Relaxed structures: P63/mmc SrAgP(0001) on P63/mmc Al5C3N(0001)

4 cells of SrAgP(0001) on 7 of Al5C3N(0001), with [2-1-10] along [5-4-10]; the film is strained by +0.0% and +0.0% in the plane and +0.0% along its normal. The learned potential PET-MAD placed the film on the substrate, for up to three pairs of terminations. DFT then relaxed up to 6 Å on each side of the interface, with the rest of the substrate held and the rest of the film rigid, and the same atoms of each slab alone.

The interface (24 Ag, 70 Al, 42 C, 14 N, 24 P and 24 Sr atoms), relaxed in r2SCAN+rVV10:
198
Lattice="-1.6611 8.6315 0 -6.6445 -5.7543 0 0 0 60.48" pbc="T T F"
Al -4.984 -2.878 7.561
Al -6.645 -0.001 7.561
Al -3.323 -0.001 7.561
Al -0.001 -0.001 7.561
Al -4.984 2.876 7.561
Al -1.662 2.876 7.561
Al -3.323 5.753 7.561
C -6.645 -3.837 7.804
C -4.984 -0.96 7.804
C -1.662 -0.96 7.804
C -6.645 1.917 7.804
C -3.323 1.917 7.804
C -4.984 4.794 7.804
C -1.662 4.794 7.804
Al -6.641 -3.839 9.746
Al -4.98 -0.961 9.746
Al -1.658 -0.961 9.746
Al -6.641 1.916 9.746
Al -3.319 1.916 9.746
Al -4.98 4.793 9.746
Al -1.658 4.793 9.746
C -4.983 -2.879 10.752
C -6.644 -0.002 10.752
C -3.321 -0.002 10.752
C -4.983 2.875 10.752
C -1.66 2.875 10.752
C -3.321 5.753 10.752
C -1.66 8.63 10.752
Al -6.644 -1.919 11.737
Al -3.322 -1.919 11.737
Al -4.983 0.958 11.737
Al -1.661 0.958 11.737
Al -6.644 3.835 11.737
Al -3.322 3.835 11.737
Al -1.661 6.712 11.737
C -6.644 -1.918 13.651
C -3.322 -1.918 13.651
C -4.983 0.959 13.651
C -1.661 0.959 13.651
C -6.644 3.836 13.651
C -3.322 3.836 13.651
C -1.661 6.713 13.651
Al -4.983 -2.877 13.943
Al -6.644 0 13.943
Al -3.322 0 13.943
Al 0 0 13.943
Al -4.983 2.877 13.943
Al -1.661 2.877 13.943
Al -3.322 5.754 13.943
N -4.983 -2.877 15.933
Al -6.644 -1.918 15.933
Al -3.322 -1.918 15.933
N -6.644 0 15.933
N -3.322 0 15.933
N 0 0 15.933
Al -4.983 0.959 15.933
Al -1.661 0.959 15.933
N -4.983 2.877 15.933
N -1.661 2.877 15.933
Al -6.644 3.836 15.933
Al -3.322 3.836 15.933
N -3.322 5.754 15.933
Al -1.661 6.713 15.933
Al -4.983 -2.877 17.924
Al -6.644 0 17.924
Al -3.322 0 17.924
Al 0 0 17.924
Al -4.983 2.877 17.924
Al -1.661 2.877 17.924
Al -3.322 5.754 17.924
C -6.644 -1.918 18.215
C -3.322 -1.918 18.215
C -4.983 0.959 18.215
C -1.661 0.959 18.215
C -6.644 3.836 18.215
C -3.322 3.836 18.215
C -1.661 6.713 18.215
Al -6.644 -1.918 20.131
Al -3.322 -1.918 20.131
Al -4.983 0.959 20.131
Al -1.661 0.959 20.131
Al -6.644 3.836 20.131
Al -3.322 3.836 20.131
Al -1.661 6.713 20.131
C -4.983 -2.877 21.123
C -6.644 0 21.123
C -3.322 0 21.123
C 0 0 21.123
C -4.983 2.877 21.123
C -1.661 2.877 21.123
C -3.322 5.754 21.123
Al -6.648 -3.831 22.093
Al -4.985 -0.952 22.098
Al -1.665 -0.951 22.097
Al -6.656 1.924 22.093
Al -3.309 1.923 22.094
Al -4.974 4.8 22.085
Al -1.659 4.806 22.095
C -6.64 -3.825 24.014
C -4.983 -0.96 24.034
C -1.671 -0.946 24.02
C -6.654 1.929 24.02
C -3.304 1.925 24.024
C -4.966 4.79 24.013
C -1.652 4.818 24.016
Al -4.984 -2.887 24.292
Al -6.649 0.012 24.322
Al -3.318 0.005 24.319
Al -0.02 0.016 24.319
Al -4.981 2.854 24.277
Al -1.638 2.912 24.318
Al -3.294 5.779 24.313
Al -4.94 4.766 26.062
Al -6.653 -3.834 26.229
Al -4.988 -0.977 26.153
Al -6.675 1.948 26.172
Al -3.279 1.947 26.151
Al -1.665 -0.946 26.263
N -0.015 0.014 26.33
N -1.643 2.902 26.332
Al -1.653 4.814 26.282
N -4.944 -2.905 26.377
N -6.621 0.026 26.377
N -3.347 0.021 26.397
N -4.972 2.861 26.377
N -3.331 5.76 26.352
Sr -4.884 1.003 28.92
Sr -4.065 -3.296 29.004
Ag -6.747 -3.816 30.459
Ag -7.572 0.502 30.467
P -5.781 -1.406 30.559
P -6.616 2.9 30.573
Ag -3.195 -0.906 30.727
Ag -4.035 3.4 30.727
P -2.505 1.457 30.806
P -3.33 5.771 30.875
Sr -0.75 -0.433 32.67
Sr -4.989 0.981 32.735
Sr -1.582 3.876 32.669
Sr -4.157 -3.337 32.752
P -6.612 -3.801 34.803
Ag -5.782 -1.403 34.803
P -3.29 -0.923 34.803
P -7.443 0.515 34.803
Ag -2.46 1.474 34.803
Ag -6.612 2.913 34.803
P -4.121 3.392 34.803
Ag -3.29 5.79 34.803
Sr -4.121 -3.321 36.865
Sr -0.798 -0.444 36.865
Sr -4.951 0.995 36.865
Sr -1.629 3.872 36.865
Ag -6.612 -3.801 38.928
P -5.782 -1.403 38.928
Ag -3.29 -0.923 38.928
Ag -7.443 0.515 38.928
P -2.46 1.474 38.928
P -6.612 2.913 38.928
Ag -4.121 3.392 38.928
P -3.29 5.79 38.928
Sr -4.121 -3.321 40.991
Sr -0.798 -0.444 40.991
Sr -4.951 0.995 40.991
Sr -1.629 3.872 40.991
P -6.612 -3.801 43.053
Ag -5.782 -1.403 43.053
P -3.29 -0.923 43.053
P -7.443 0.515 43.053
Ag -2.46 1.474 43.053
Ag -6.612 2.913 43.053
P -4.121 3.392 43.053
Ag -3.29 5.79 43.053
Sr -4.121 -3.321 45.116
Sr -0.798 -0.444 45.116
Sr -4.951 0.995 45.116
Sr -1.629 3.872 45.116
Ag -6.612 -3.801 47.179
P -5.782 -1.403 47.179
Ag -3.29 -0.923 47.179
Ag -7.443 0.515 47.179
P -2.46 1.474 47.179
P -6.612 2.913 47.179
Ag -4.121 3.392 47.179
P -3.29 5.79 47.179
Sr -0.76 -0.435 49.204
Sr -1.59 3.88 49.204
Sr -4.173 -3.33 49.266
Sr -5.003 0.985 49.266
P -3.253 -0.914 51.059
P -4.084 3.402 51.059
Ag -2.554 1.458 51.208
Ag -3.385 5.774 51.208
P -6.615 -3.8 51.439
P -7.446 0.516 51.439
Ag -5.647 -1.378 51.507
Ag -6.477 2.938 51.507
Sr -0.908 -0.46 52.955
Sr -1.738 3.856 52.955

The strained slab of P63/mmc SrAgP(0001) alone (24 Ag, 24 P and 24 Sr atoms), relaxed in r2SCAN+rVV10:
72
Lattice="-1.6611 8.6315 0 -6.6445 -5.7543 0 0 0 38.4" pbc="T T F"
Sr -3.969 -3.329 7.217
Sr -4.8 0.987 7.217
Ag -6.7 -3.858 8.691
P -5.735 -1.434 8.693
Ag -7.531 0.458 8.691
P -6.566 2.881 8.693
Ag -3.167 -0.937 8.986
Ag -3.997 3.379 8.986
P -2.463 1.436 9.09
P -3.293 5.752 9.091
Sr -0.714 -0.464 10.91
Sr -1.544 3.851 10.91
Sr -4.114 -3.354 10.993
Sr -4.945 0.962 10.992
P -6.571 -3.826 13.014
Ag -5.74 -1.428 13.014
P -3.248 -0.949 13.014
P -7.401 0.49 13.014
Ag -2.418 1.449 13.014
Ag -6.571 2.887 13.014
P -4.079 3.367 13.014
Ag -3.248 5.764 13.014
Sr -4.079 -3.346 15.077
Sr -0.757 -0.469 15.077
Sr -4.91 0.969 15.077
Sr -1.587 3.846 15.077
Ag -6.571 -3.826 17.14
P -5.74 -1.428 17.14
Ag -3.248 -0.949 17.14
Ag -7.401 0.49 17.14
P -2.418 1.449 17.14
P -6.571 2.887 17.14
Ag -4.079 3.367 17.14
P -3.248 5.764 17.14
Sr -4.079 -3.346 19.202
Sr -0.757 -0.469 19.202
Sr -4.91 0.969 19.202
Sr -1.587 3.846 19.202
P -6.571 -3.826 21.265
Ag -5.74 -1.428 21.265
P -3.248 -0.949 21.265
P -7.401 0.49 21.265
Ag -2.418 1.449 21.265
Ag -6.571 2.887 21.265
P -4.079 3.367 21.265
Ag -3.248 5.764 21.265
Sr -4.079 -3.346 23.328
Sr -0.757 -0.469 23.328
Sr -4.91 0.969 23.328
Sr -1.587 3.846 23.328
Ag -6.571 -3.826 25.39
P -5.74 -1.428 25.39
Ag -3.248 -0.949 25.39
Ag -7.401 0.49 25.39
P -2.418 1.449 25.39
P -6.571 2.887 25.39
Ag -4.079 3.367 25.39
P -3.248 5.764 25.39
Sr -0.718 -0.461 27.416
Sr -1.549 3.855 27.416
Sr -4.131 -3.356 27.478
Sr -4.962 0.96 27.478
P -3.212 -0.939 29.27
P -4.042 3.377 29.27
Ag -2.512 1.432 29.42
Ag -3.343 5.748 29.42
P -6.574 -3.825 29.65
Ag -5.605 -1.403 29.719
P -7.404 0.491 29.65
Ag -6.436 2.913 29.719
Sr -0.866 -0.486 31.166
Sr -1.697 3.83 31.166

The interface (24 Ag, 70 Al, 42 C, 14 N, 24 P and 24 Sr atoms), relaxed in r2SCAN+rVV10:
198
Lattice="-1.6611 8.6315 0 -6.6445 -5.7543 0 0 0 60.48" pbc="T T F"
N -4.981 -2.881 7.693
N -6.642 -0.003 7.693
N -3.32 -0.003 7.693
N -8.303 2.874 7.693
N -4.981 2.874 7.693
N -1.659 2.874 7.693
N -3.32 5.751 7.693
Al -6.643 -1.921 7.832
Al -3.321 -1.921 7.832
Al -4.982 0.956 7.832
Al -1.66 0.956 7.832
Al -6.643 3.833 7.832
Al -3.321 3.833 7.832
Al -1.66 6.71 7.832
Al -4.982 -2.881 9.723
Al -6.643 -0.004 9.723
Al -3.321 -0.004 9.723
Al -4.982 2.873 9.723
Al -1.66 2.873 9.723
Al -3.321 5.75 9.723
Al -1.66 8.628 9.723
C -6.642 -1.922 10.043
C -3.32 -1.922 10.043
C -4.981 0.955 10.043
C -1.659 0.955 10.043
C -6.642 3.833 10.043
C -3.32 3.833 10.043
C -1.659 6.71 10.043
Al -6.644 -1.918 11.955
Al -3.322 -1.918 11.955
Al -4.983 0.959 11.955
Al -1.661 0.959 11.955
Al -6.644 3.836 11.955
Al -3.322 3.836 11.955
Al -1.661 6.714 11.955
C -4.983 -2.877 12.945
C -6.644 0 12.945
C -3.322 0 12.945
C 0 0 12.945
C -4.983 2.877 12.945
C -1.661 2.877 12.945
C -3.322 5.754 12.945
Al -6.644 -3.836 13.936
Al -4.983 -0.959 13.936
Al -1.661 -0.959 13.936
Al -6.644 1.918 13.936
Al -3.322 1.918 13.936
Al -4.983 4.795 13.936
Al -1.661 4.795 13.936
C -6.644 -3.836 15.852
C -4.983 -0.959 15.852
C -1.661 -0.959 15.852
C -6.644 1.918 15.852
C -3.322 1.918 15.852
C -4.983 4.795 15.852
C -1.661 4.795 15.852
Al -4.983 -2.877 16.144
Al -6.644 0 16.144
Al -3.322 0 16.144
Al 0 0 16.144
Al -4.983 2.877 16.144
Al -1.661 2.877 16.144
Al -3.322 5.754 16.144
Al -6.644 -3.836 18.134
N -4.983 -2.877 18.134
Al -4.983 -0.959 18.134
Al -1.661 -0.959 18.134
N -6.644 0 18.134
N -3.322 0 18.134
N 0 0 18.134
Al -6.644 1.918 18.134
Al -3.322 1.918 18.134
N -4.983 2.877 18.134
N -1.661 2.877 18.134
Al -4.983 4.795 18.134
Al -1.661 4.795 18.134
N -3.322 5.754 18.134
Al -4.983 -2.877 20.124
Al -6.644 0 20.124
Al -3.322 0 20.124
Al 0 0 20.124
Al -4.983 2.877 20.124
Al -1.661 2.877 20.124
Al -3.322 5.754 20.124
C -6.644 -3.836 20.416
C -4.983 -0.959 20.416
C -1.661 -0.959 20.416
C -6.644 1.918 20.416
C -3.322 1.918 20.416
C -4.983 4.795 20.416
C -1.661 4.795 20.416
Al -6.634 -3.841 22.343
Al -4.99 -0.958 22.331
Al -1.667 -0.967 22.333
Al -6.651 1.921 22.344
Al -3.328 1.94 22.321
Al -4.959 4.804 22.321
Al -1.656 4.761 22.327
C -4.978 -2.874 23.318
C -6.638 -0.021 23.336
C -3.328 0.002 23.295
C -4.966 2.89 23.309
C -1.663 2.874 23.341
C -3.327 5.742 23.313
C -8.301 2.863 23.385
Al -6.627 -1.947 24.343
Al -3.339 -1.91 24.328
Al -4.941 0.987 24.304
Al -1.73 0.953 24.284
Al -6.546 3.887 24.306
Al -1.679 6.606 24.287
Al -3.339 3.849 24.356
Al -8.261 2.834 26.075
C -1.64 0.897 26.223
C -4.941 0.996 26.224
C -6.635 3.841 26.241
C -1.651 6.669 26.237
C -6.666 -1.923 26.311
C -3.351 -1.91 26.251
C -3.311 3.852 26.313
Al -6.573 0.031 26.374
Al -1.685 2.807 26.433
Al -4.983 -2.879 26.579
Al -3.334 -0.01 26.569
Al -4.979 2.89 26.605
Al -3.367 5.787 26.553
Sr -0.446 0.362 28.906
Sr -1.312 4.676 28.924
Ag -3.185 -0.15 30.321
P -2.217 2.244 30.445
Ag -4.011 4.149 30.367
P -3.078 6.568 30.447
Ag -6.259 -3.002 30.654
Ag -7.114 1.308 30.672
P -5.572 -0.632 30.758
P -6.399 3.675 30.792
Sr -3.819 -2.523 32.585
Sr -4.649 1.782 32.585
Sr -0.595 0.331 32.66
Sr -1.422 4.64 32.662
P -6.365 -3.016 34.71
Ag -5.535 -0.618 34.71
P -3.043 -0.138 34.71
P -7.196 1.3 34.71
Ag -2.212 2.259 34.71
Ag -6.365 3.698 34.71
P -3.874 4.177 34.71
Ag -3.043 6.575 34.71
Sr -3.874 -2.536 36.773
Sr -0.551 0.341 36.773
Sr -4.704 1.78 36.773
Sr -1.382 4.657 36.773
Ag -6.365 -3.016 38.836
P -5.535 -0.618 38.836
Ag -3.043 -0.138 38.836
Ag -7.196 1.3 38.836
P -2.212 2.259 38.836
P -6.365 3.698 38.836
Ag -3.874 4.177 38.836
P -3.043 6.575 38.836
Sr -3.874 -2.536 40.898
Sr -0.551 0.341 40.898
Sr -4.704 1.78 40.898
Sr -1.382 4.657 40.898
P -6.365 -3.016 42.961
Ag -5.535 -0.618 42.961
P -3.043 -0.138 42.961
P -7.196 1.3 42.961
Ag -2.212 2.259 42.961
Ag -6.365 3.698 42.961
P -3.874 4.177 42.961
Ag -3.043 6.575 42.961
Sr -3.874 -2.536 45.023
Sr -0.551 0.341 45.023
Sr -4.704 1.78 45.023
Sr -1.382 4.657 45.023
Ag -6.365 -3.016 47.086
P -5.535 -0.618 47.086
Ag -3.043 -0.138 47.086
Ag -7.196 1.3 47.086
P -2.212 2.259 47.086
P -6.365 3.698 47.086
Ag -3.874 4.177 47.086
P -3.043 6.575 47.086
Sr -3.835 -2.528 49.112
Sr -4.666 1.788 49.112
Sr -0.604 0.332 49.173
Sr -1.434 4.647 49.173
P -6.329 -3.006 50.966
P -7.159 1.31 50.966
Ag -5.629 -0.634 51.116
Ag -6.46 3.681 51.116
P -3.046 -0.138 51.346
P -3.877 4.178 51.346
Ag -2.078 2.284 51.415
Ag -2.908 6.6 51.415
Sr -3.983 -2.552 52.862
Sr -4.814 1.764 52.862

The interface (24 Ag, 70 Al, 42 C, 14 N, 24 P and 24 Sr atoms), relaxed in r2SCAN+rVV10:
198
Lattice="-1.6611 8.6315 0 -6.6445 -5.7543 0 0 0 60.48" pbc="T T F"
N -4.981 -2.881 7.1
N -6.642 -0.003 7.1
N -3.32 -0.003 7.1
N -8.303 2.874 7.1
N -4.981 2.874 7.1
N -1.659 2.874 7.1
N -3.32 5.751 7.1
Al -6.643 -1.921 7.239
Al -3.321 -1.921 7.239
Al -4.982 0.956 7.239
Al -1.66 0.956 7.239
Al -6.643 3.833 7.239
Al -3.321 3.833 7.239
Al -1.66 6.71 7.239
Al -4.982 -2.881 9.13
Al -6.643 -0.004 9.13
Al -3.321 -0.004 9.13
Al -4.982 2.873 9.13
Al -1.66 2.873 9.13
Al -3.321 5.75 9.13
Al -1.66 8.628 9.13
C -6.642 -1.922 9.45
C -3.32 -1.922 9.45
C -4.981 0.955 9.45
C -1.659 0.955 9.45
C -6.642 3.833 9.45
C -3.32 3.833 9.45
C -1.659 6.71 9.45
Al -6.644 -1.918 11.362
Al -3.322 -1.918 11.362
Al -4.983 0.959 11.362
Al -1.661 0.959 11.362
Al -6.644 3.836 11.362
Al -3.322 3.836 11.362
Al -1.661 6.714 11.362
C -4.983 -2.877 12.352
C -6.644 0 12.352
C -3.322 0 12.352
C 0 0 12.352
C -4.983 2.877 12.352
C -1.661 2.877 12.352
C -3.322 5.754 12.352
Al -6.644 -3.836 13.343
Al -4.983 -0.959 13.343
Al -1.661 -0.959 13.343
Al -6.644 1.918 13.343
Al -3.322 1.918 13.343
Al -4.983 4.795 13.343
Al -1.661 4.795 13.343
C -6.644 -3.836 15.259
C -4.983 -0.959 15.259
C -1.661 -0.959 15.259
C -6.644 1.918 15.259
C -3.322 1.918 15.259
C -4.983 4.795 15.259
C -1.661 4.795 15.259
Al -4.983 -2.877 15.551
Al -6.644 0 15.551
Al -3.322 0 15.551
Al 0 0 15.551
Al -4.983 2.877 15.551
Al -1.661 2.877 15.551
Al -3.322 5.754 15.551
Al -6.644 -3.836 17.541
N -4.983 -2.877 17.541
Al -4.983 -0.959 17.541
Al -1.661 -0.959 17.541
N -6.644 0 17.541
N -3.322 0 17.541
N 0 0 17.541
Al -6.644 1.918 17.541
Al -3.322 1.918 17.541
N -4.983 2.877 17.541
N -1.661 2.877 17.541
Al -4.983 4.795 17.541
Al -1.661 4.795 17.541
N -3.322 5.754 17.541
Al -4.983 -2.877 19.532
Al -6.644 0 19.532
Al -3.322 0 19.532
Al 0 0 19.532
Al -4.983 2.877 19.532
Al -1.661 2.877 19.532
Al -3.322 5.754 19.532
C -6.644 -3.836 19.823
C -4.983 -0.959 19.823
C -1.661 -0.959 19.823
C -6.644 1.918 19.823
C -3.322 1.918 19.823
C -4.983 4.795 19.823
C -1.661 4.795 19.823
Al -6.655 -3.818 21.735
Al -5.004 -0.964 21.742
Al -1.657 -0.941 21.738
Al -6.643 1.916 21.735
Al -3.333 1.915 21.739
Al -4.963 4.799 21.736
Al -1.653 4.793 21.75
C -4.993 -2.863 22.72
C -3.329 0.012 22.728
C -0.009 0.003 22.707
C -4.972 2.874 22.716
C -3.318 5.759 22.738
C -6.647 -0.007 22.762
C -1.659 2.889 22.755
Al -3.334 -1.899 23.708
Al -4.983 0.958 23.734
Al -1.665 0.992 23.747
Al -6.65 3.846 23.663
Al -3.319 3.835 23.746
Al -1.649 6.731 23.725
Al -6.654 -1.958 23.806
C -6.66 3.835 25.549
C -3.318 -1.887 25.631
C -4.984 0.963 25.68
C -1.666 0.976 25.674
C -3.353 3.863 25.685
C -1.645 6.736 25.67
C -6.646 -1.938 25.769
Al -3.318 5.811 25.84
Al -6.64 -5.72 25.874
Al -4.915 -2.92 25.948
Al -6.642 0.006 25.911
Al -3.314 0.016 25.888
Al -5.042 2.883 25.878
Al -1.725 2.865 26.171
Ag -3.948 4.29 28.028
Ag -6.345 -2.596 28.096
P -2.049 2.963 28.906
P -6.226 4.52 28.949
Sr -3.762 -1.87 30.55
Sr -0.366 1.168 30.494
Sr -4.55 2.62 30.523
Sr -1.305 5.261 30.539
Ag -5.409 0.131 32.506
P -2.923 0.574 32.543
P -7.072 2.017 32.534
Ag -2.086 2.965 32.54
Ag -6.242 4.425 32.499
Ag -2.902 7.324 32.508
P -6.23 -2.254 32.637
P -3.731 4.934 32.625
Sr -3.746 -1.806 34.629
Sr -0.424 1.071 34.629
Sr -4.576 2.51 34.629
Sr -1.254 5.387 34.629
Ag -6.238 -2.285 36.692
P -5.407 0.112 36.692
Ag -2.915 0.592 36.692
Ag -7.068 2.03 36.692
P -2.085 2.989 36.692
P -6.238 4.428 36.692
Ag -3.746 4.907 36.692
P -2.915 7.305 36.692
Sr -3.746 -1.806 38.755
Sr -0.424 1.071 38.755
Sr -4.576 2.51 38.755
Sr -1.254 5.387 38.755
P -6.238 -2.285 40.817
Ag -5.407 0.112 40.817
P -2.915 0.592 40.817
P -7.068 2.03 40.817
Ag -2.085 2.989 40.817
Ag -6.238 4.428 40.817
P -3.746 4.907 40.817
Ag -2.915 7.305 40.817
Sr -3.746 -1.806 42.88
Sr -0.424 1.071 42.88
Sr -4.576 2.51 42.88
Sr -1.254 5.387 42.88
Ag -6.238 -2.285 44.943
P -5.407 0.112 44.943
Ag -2.915 0.592 44.943
Ag -7.068 2.03 44.943
P -2.085 2.989 44.943
P -6.238 4.428 44.943
Ag -3.746 4.907 44.943
P -2.915 7.305 44.943
Sr -3.746 -1.806 47.005
Sr -0.424 1.071 47.005
Sr -4.576 2.51 47.005
Sr -1.254 5.387 47.005
Ag -5.414 0.085 49.046
P -2.91 0.605 48.993
P -7.063 2.043 48.993
Ag -2.922 7.278 49.046
P -6.244 -2.304 49.089
Ag -2.079 3.006 49.127
Ag -6.232 4.444 49.127
P -3.753 4.888 49.089
Sr -3.708 -1.698 51.149
Sr -0.458 0.968 51.057
Sr -4.611 2.407 51.057
Sr -1.216 5.495 51.149
P -5.387 0.181 52.833
P -2.896 7.374 52.833
Ag -3.067 0.165 53.463
Ag -7.219 1.604 53.463

The strained slab of P63/mmc SrAgP(0001) alone (24 Ag, 24 P and 24 Sr atoms), relaxed in r2SCAN+rVV10:
72
Lattice="-1.6611 8.6315 0 -6.6445 -5.7543 0 0 0 38.4" pbc="T T F"
Ag -6.386 -2.668 6.571
Ag -3.896 4.525 6.571
P -2.061 3.107 7.189
P -6.214 4.543 7.191
Sr -3.793 -1.888 8.925
Sr -0.389 1.222 8.854
Sr -4.54 2.661 8.854
Sr -1.3 5.307 8.925
Ag -5.406 0.165 10.89
P -2.926 0.612 10.884
P -7.079 2.05 10.886
Ag -2.096 3.004 10.915
Ag -6.249 4.442 10.915
Ag -2.914 7.358 10.89
P -6.234 -2.227 11.023
P -3.742 4.967 11.023
Sr -3.75 -1.769 13.007
Sr -0.428 1.108 13.007
Sr -4.581 2.547 13.007
Sr -1.258 5.424 13.007
Ag -6.242 -2.248 15.07
P -5.411 0.149 15.07
Ag -2.92 0.629 15.07
Ag -7.072 2.067 15.07
P -2.089 3.026 15.07
P -6.242 4.465 15.07
Ag -3.75 4.944 15.07
P -2.92 7.342 15.07
Sr -3.75 -1.769 17.132
Sr -0.428 1.108 17.132
Sr -4.581 2.547 17.132
Sr -1.258 5.424 17.132
P -6.242 -2.248 19.195
Ag -5.411 0.149 19.195
P -2.92 0.629 19.195
P -7.072 2.067 19.195
Ag -2.089 3.026 19.195
Ag -6.242 4.465 19.195
P -3.75 4.944 19.195
Ag -2.92 7.342 19.195
Sr -3.75 -1.769 21.258
Sr -0.428 1.108 21.258
Sr -4.581 2.547 21.258
Sr -1.258 5.424 21.258
Ag -6.242 -2.248 23.32
P -5.411 0.149 23.32
Ag -2.92 0.629 23.32
Ag -7.072 2.067 23.32
P -2.089 3.026 23.32
P -6.242 4.465 23.32
Ag -3.75 4.944 23.32
P -2.92 7.342 23.32
Sr -3.75 -1.769 25.383
Sr -0.428 1.108 25.383
Sr -4.581 2.547 25.383
Sr -1.258 5.424 25.383
Ag -5.418 0.122 27.423
P -2.914 0.642 27.371
P -7.067 2.08 27.371
Ag -2.927 7.315 27.423
P -6.249 -2.267 27.467
Ag -2.084 3.042 27.504
Ag -6.237 4.481 27.504
P -3.757 4.925 27.467
Sr -0.462 1.005 29.434
Sr -4.615 2.444 29.434
Sr -3.712 -1.661 29.527
Sr -1.22 5.532 29.527
P -5.392 0.218 31.211
P -2.9 7.411 31.211
Ag -3.071 0.202 31.84
Ag -7.224 1.641 31.84
